Relaxed structures from a DFT study of interstitial Cl in amorphous In-Ga-Zn oxide (In:Ga:Zn = 4:2:3)

They can include metastable forms and reference structures, such as a clean host or a free molecule. Learned potentials proposed many of the starting structures, and made any amorphous part.

A periodic cell (ClGa16In32O96Zn24, charge -1), relaxed in r2SCAN:
169
Lattice="12.9333 0 0 0 12.9333 0 0 0 12.9333" pbc="T T T"
O 4.588 5.515 0.016
In 5.081 7.644 0.049
Zn 3.58 1.95 0.189
Zn 2.833 4.742 0.332
Zn 9.853 1.258 0.512
Ga 11.296 8.304 0.454
O 2.008 0.754 0.561
O 5.178 0.87 0.672
O 0.187 8.724 0.688
Zn 8.895 10.725 0.656
Ga 6.893 1.503 0.832
O 1.32 5.783 0.811
In 11.716 11.599 1.046
O 6.965 3.278 1.111
O 8.831 5.634 1.334
O 9.729 12.413 1.336
Zn 5.425 4.396 1.427
Zn 1.74 7.587 1.395
In 3.44 10.247 1.454
O 0.16 2.587 1.569
O 3.685 3.427 1.59
O 3.577 8.143 1.643
O 6.312 8.163 1.596
O 11.706 4.974 1.842
O 9.805 2.576 1.998
O 10.637 7.787 2.102
Ga 11.531 3.153 2.244
Zn 1.103 0.937 2.272
Zn 7.506 6.847 2.299
Zn 5.246 12.834 2.326
Ga 10.326 6.034 2.407
O 8.179 10.5 2.432
O 5.207 10.896 2.366
O 7.198 0.668 2.501
O 12.59 12.71 2.511
Zn 0.536 5.394 2.57
In 8.188 3.908 2.687
Ga 6.59 9.536 2.769
O 11.336 10.302 2.802
O 6.526 5.285 2.859
Zn 0.156 9.129 2.86
O 1.925 10.207 2.898
Ga 8.434 12.308 2.968
O 0.895 7.246 3.21
In 3.176 3.392 3.612
Zn 4.076 7.963 3.668
O 7.96 8.137 3.701
In 9.827 9.062 3.67
O 1.953 1.682 3.815
O 9.607 5.268 3.934
O 11.64 2.768 4.034
O 1.353 4.407 4.02
O 3.789 5.985 3.986
O 9.848 12.792 4.079
O 4.801 0.271 4.192
O 5.126 3.226 4.207
In 12.014 11.77 4.28
Zn 6.288 1.631 4.425
O 5.599 9.21 4.377
O 8.029 2.776 4.5
In 9.916 1.866 4.564
Zn 0.462 2.726 4.709
In 5.546 5.144 4.726
O 7.439 11.941 4.69
O 12.823 9.739 4.803
O 10.871 7.56 4.919
In 1.918 6.364 4.957
In 1.915 10.189 5.037
In 5.513 11.303 5.064
O 1.007 12.253 5.224
In 2.87 0.43 5.272
O 2.954 8.301 5.299
Zn 6.96 8.088 5.418
Ga 10.269 5.927 5.563
O 9.508 9.859 5.607
O 3.527 11.349 5.686
O 6.655 6.268 5.923
Ga 12.147 8.466 5.908
In 9.179 11.856 5.968
O 3.296 2.29 6.118
O 11.281 12.313 6.177
O 0.526 7.261 6.264
O 11.521 4.86 6.389
O 6.359 1.759 6.453
O 0.133 1.994 6.533
O 9.761 2.048 6.662
Zn 7.979 2.879 6.653
O 2.022 4.942 6.704
Ga 4.806 2.568 7.15
Zn 1.692 3.007 7.143
O 9.35 6.577 7.106
In 0.14 12.806 7.119
O 7.219 8.877 7.179
O 4.814 4.436 7.297
Zn 2.826 8.348 7.276
O 1.628 9.981 7.31
O 5.581 11.448 7.327
In 9.415 8.738 7.395
In 11.459 3.042 7.538
O 11.532 9.11 7.504
O 2.247 0.172 7.615
In 0.165 5.797 7.645
Zn 6.529 0.193 7.74
Zn 6.53 5.55 7.694
O 8.36 12.496 7.716
In 3.286 11.274 7.865
O 7.611 4.01 8.136
Ga 3.287 5.098 8.145
Ga 5.969 9.797 8.123
O 2.395 6.859 8.388
O 4.152 9.383 8.395
Zn 9.576 0.812 8.459
O 4.931 1.307 8.582
O 0.161 3.962 8.639
Ga 9.959 5.784 8.7
O 2.696 3.142 8.817
In 0.134 9.742 8.808
O 11.607 6.573 8.891
O 12.74 11.791 8.91
O 10.136 3.966 8.961
O 11.26 1.515 9.157
O 5.905 6.531 9.178
In 2.819 1.132 9.398
O 9.021 9.004 9.409
O 8.194 1.554 9.766
Ga 8.02 3.447 9.86
O 6.325 9.618 9.934
In 7.374 7.741 10.028
O 3.12 11.671 9.987
O 3.333 5.288 10.067
O 8.856 6.243 10.088
O 1.632 8.974 10.249
In 1.42 4.145 10.329
Ga 2.378 7.114 10.265
O 9.991 12.206 10.397
O 6.518 12.503 10.543
In 12.02 12.908 10.521
In 5.702 1.485 10.559
Zn 12.047 7.274 10.574
O 11.943 9.253 10.593
O 1.018 0.999 10.696
In 10.854 3.015 10.72
O 6.259 3.476 10.657
In 3.651 9.751 10.729
In 10.003 10.12 10.818
In 5.279 5.349 10.857
O 0.853 6.234 10.852
Ga 8.343 12.925 10.995
O 3.794 1.115 11.267
O 3.808 7.737 11.29
O 9.045 3.809 11.442
Ga 6.422 10.812 11.354
O 12.518 3.88 11.593
O 6.722 6.589 11.812
In 2.132 12.425 11.83
Zn 0.596 9.744 11.923
O 8.174 11.073 11.855
O 11.346 1.407 12.127
O 2.239 3.33 12.08
In 8.801 5.769 12.148
O 12.901 11.709 12.153
O 11.184 6.765 12.316
O 5.133 9.987 12.345
O 8.138 1.042 12.509
In 0.512 2.148 12.528
Zn 12.712 5.54 12.612
Cl 8.608 8.338 12.581
O 2.469 10.494 12.562
O 10.698 10.038 12.93

A periodic cell (ClGa16In32O96Zn24, charge -1), relaxed in HSE06:
169
Lattice="12.9333 0 0 0 12.9333 0 0 0 12.9333" pbc="T T T"
In 5.077 7.654 0.033
O 10.698 10.028 0.004
Zn 3.564 1.94 0.194
Zn 2.84 4.742 0.312
Zn 9.858 1.256 0.51
Ga 11.305 8.303 0.469
O 1.99 0.76 0.553
O 5.18 0.89 0.674
O 0.191 8.743 0.712
Zn 8.898 10.735 0.652
Ga 6.896 1.502 0.833
O 1.327 5.776 0.816
O 6.97 3.272 1.123
In 11.708 11.576 1.06
O 8.832 5.632 1.322
O 9.75 12.412 1.34
Zn 5.433 4.397 1.405
Zn 1.74 7.579 1.396
In 3.405 10.245 1.465
O 0.117 2.549 1.55
O 3.687 3.437 1.584
O 3.576 8.156 1.627
O 6.315 8.171 1.569
O 11.71 4.968 1.879
O 9.797 2.595 1.982
O 10.626 7.779 2.104
Zn 1.083 0.931 2.266
Ga 11.519 3.153 2.25
Zn 7.505 6.858 2.291
O 5.185 10.894 2.299
Zn 5.264 12.823 2.322
Ga 10.321 6.027 2.398
O 8.151 10.516 2.411
O 7.197 0.655 2.491
O 12.629 12.636 2.519
Zn 0.541 5.404 2.579
In 8.191 3.908 2.683
Ga 6.567 9.555 2.734
O 6.535 5.284 2.847
O 11.322 10.287 2.833
Zn 0.172 9.129 2.882
O 1.945 10.193 2.935
Ga 8.426 12.304 2.976
O 0.915 7.243 3.22
In 3.162 3.375 3.585
Zn 4.056 7.998 3.673
O 7.96 8.148 3.692
In 9.829 9.042 3.685
O 1.955 1.673 3.812
O 9.602 5.28 3.933
O 11.632 2.73 4.027
O 1.372 4.403 4.021
O 3.79 6.027 3.99
O 9.83 12.805 4.084
O 4.806 0.263 4.197
O 5.088 3.251 4.223
In 12.028 11.751 4.289
Zn 6.261 1.658 4.444
O 5.596 9.244 4.35
O 8.028 2.776 4.487
In 9.903 1.866 4.577
Zn 0.455 2.724 4.708
In 5.534 5.167 4.686
O 7.44 11.917 4.692
O 12.843 9.739 4.82
O 10.882 7.562 4.928
In 1.932 6.368 4.965
In 1.925 10.197 5.066
In 5.519 11.312 5.088
O 1.018 12.253 5.24
In 2.872 0.426 5.272
O 2.95 8.315 5.32
Zn 6.95 8.096 5.404
Ga 10.279 5.929 5.562
O 9.528 9.856 5.615
O 3.534 11.362 5.705
O 6.602 6.276 5.916
Ga 12.161 8.463 5.915
In 9.188 11.844 5.954
O 3.293 2.256 6.147
O 11.29 12.314 6.157
O 0.527 7.241 6.257
O 11.526 4.852 6.375
O 6.352 1.775 6.469
O 0.135 1.998 6.539
O 9.77 2.073 6.66
Zn 7.979 2.877 6.672
O 2.031 4.95 6.712
O 9.367 6.579 7.108
In 0.139 12.814 7.114
Ga 4.791 2.557 7.176
Zn 1.698 3.012 7.159
O 7.231 8.893 7.155
O 4.807 4.414 7.341
Zn 2.847 8.366 7.297
O 1.638 9.987 7.333
O 5.592 11.448 7.325
In 9.428 8.735 7.392
In 11.469 3.047 7.542
O 11.547 9.104 7.505
O 2.233 0.158 7.643
In 0.154 5.787 7.627
Zn 6.538 0.191 7.735
Zn 6.518 5.535 7.685
O 8.377 12.515 7.681
In 3.286 11.282 7.882
Ga 5.986 9.798 8.117
O 7.629 4.015 8.16
Ga 3.286 5.104 8.152
O 2.43 6.864 8.392
O 4.169 9.411 8.416
Zn 9.579 0.822 8.454
O 4.922 1.29 8.595
O 0.181 3.969 8.622
Ga 9.972 5.787 8.707
O 2.687 3.126 8.841
In 0.128 9.767 8.81
O 11.623 6.57 8.883
O 12.714 11.806 8.898
O 10.178 3.98 8.955
O 11.259 1.522 9.16
O 5.944 6.518 9.191
In 2.793 1.125 9.408
O 9.05 8.996 9.397
O 8.196 1.542 9.765
Ga 7.98 3.417 9.876
O 6.399 9.613 9.903
In 7.402 7.735 10.027
O 3.093 11.663 10
O 3.342 5.284 10.068
O 8.895 6.265 10.106
In 1.419 4.149 10.322
Ga 2.381 7.115 10.26
O 1.616 8.975 10.252
O 9.989 12.198 10.41
In 12.007 12.912 10.521
In 5.664 1.459 10.565
Zn 12.046 7.287 10.564
O 11.938 9.271 10.584
O 6.518 12.506 10.559
O 1.002 0.988 10.706
In 10.846 3.022 10.71
O 6.23 3.446 10.669
In 3.615 9.758 10.746
In 5.285 5.344 10.846
O 0.865 6.227 10.839
In 10 10.117 10.817
Ga 8.341 12.924 11.001
O 3.769 1.101 11.265
O 3.789 7.747 11.294
Ga 6.433 10.794 11.325
O 9.031 3.815 11.415
O 12.513 3.877 11.573
O 6.724 6.58 11.805
O 8.174 11.063 11.848
In 2.107 12.43 11.836
Zn 0.576 9.755 11.928
O 11.336 1.423 12.105
O 2.217 3.332 12.073
In 8.763 5.754 12.143
O 12.882 11.715 12.161
O 11.231 6.785 12.322
O 5.135 9.967 12.285
O 8.14 1.033 12.515
In 0.497 2.154 12.515
Cl 8.629 8.322 12.549
Zn 12.739 5.544 12.585
O 2.466 10.516 12.576
O 4.596 5.523 12.931
